Relaxed point defects in CaBi2O6 (P-31m)

Each is one defect in a periodic cell, named by the atoms that it adds and removes. Nearby atoms may have rearranged, and its site needn't be the most stable one. Unless it was free, the lattice is the bulk crystal's, which may come from another functional.

One O vacancy (Bi16Ca8O47), relaxed in r2SCAN:
71
Lattice="0 0 9.9994 5.5338 9.5849 0 -11.0676 0 0" pbc="T T T"
Ca -2.736 4.83 0.025
Ca 0.078 9.518 0.012
O -6.327 1.724 1.203
O -0.981 1.712 1.337
O 1.732 3.22 1.287
O -6.269 4.843 1.299
O -3.485 0.008 1.36
O -3.69 3.138 1.365
O -0.779 4.819 1.404
O -3.699 6.646 1.439
O 1.792 6.595 1.354
O 4.561 7.9 1.389
O -1.028 7.838 1.484
Bi -8.308 1.492 2.173
Bi -5.53 3.178 2.416
Bi -2.739 1.633 2.493
Bi 0.046 3.187 2.497
Bi -5.537 6.397 2.495
Bi 0.077 6.359 2.536
Bi 2.787 8.025 2.559
Bi -2.666 7.841 2.831
O -7.34 2.924 3.446
O -10.07 1.725 3.578
O -4.505 1.761 3.628
O -1.736 3.067 3.647
O -4.785 4.792 3.622
O -7.307 6.497 3.638
O -1.973 0.032 3.671
O 0.835 4.792 3.666
O -4.574 7.903 3.678
O 1 7.883 3.67
O -1.995 9.505 3.739
O -1.678 6.362 3.798
Ca -8.261 4.639 4.937
Ca -5.553 0.079 4.99
Ca 0.036 0.114 4.985
Ca -2.803 4.683 5.027
O -3.569 0.002 6.307
O 1.76 6.456 6.292
O -6.515 7.883 6.317
O -9.083 0 6.413
O -6.573 1.743 6.41
O -1.028 1.733 6.38
O -3.83 3.048 6.366
O 1.728 3.031 6.398
O -6.318 4.776 6.363
O -0.823 4.76 6.371
O -3.752 6.524 6.364
O -1.014 7.902 6.38
Bi -0.018 6.377 7.443
Bi 2.743 7.958 7.388
Bi -2.815 1.593 7.48
Bi -0.034 3.188 7.548
Bi -5.539 6.397 7.47
Bi -2.776 7.992 7.546
Bi -8.333 1.594 7.565
Bi -5.571 3.202 7.564
O -4.561 1.702 8.648
O -4.757 4.813 8.646
O 0.739 4.808 8.641
O 3.76 6.556 8.602
O 1.007 7.824 8.581
O 3.443 9.555 8.596
O 0.943 1.688 8.69
O -1.817 3.048 8.661
O -7.358 3.098 8.68
O -1.758 6.529 8.655
O -4.568 7.858 8.664
O -7.594 0.002 8.762
Ca 5.279 9.564 9.88
Ca 2.742 4.87 9.998
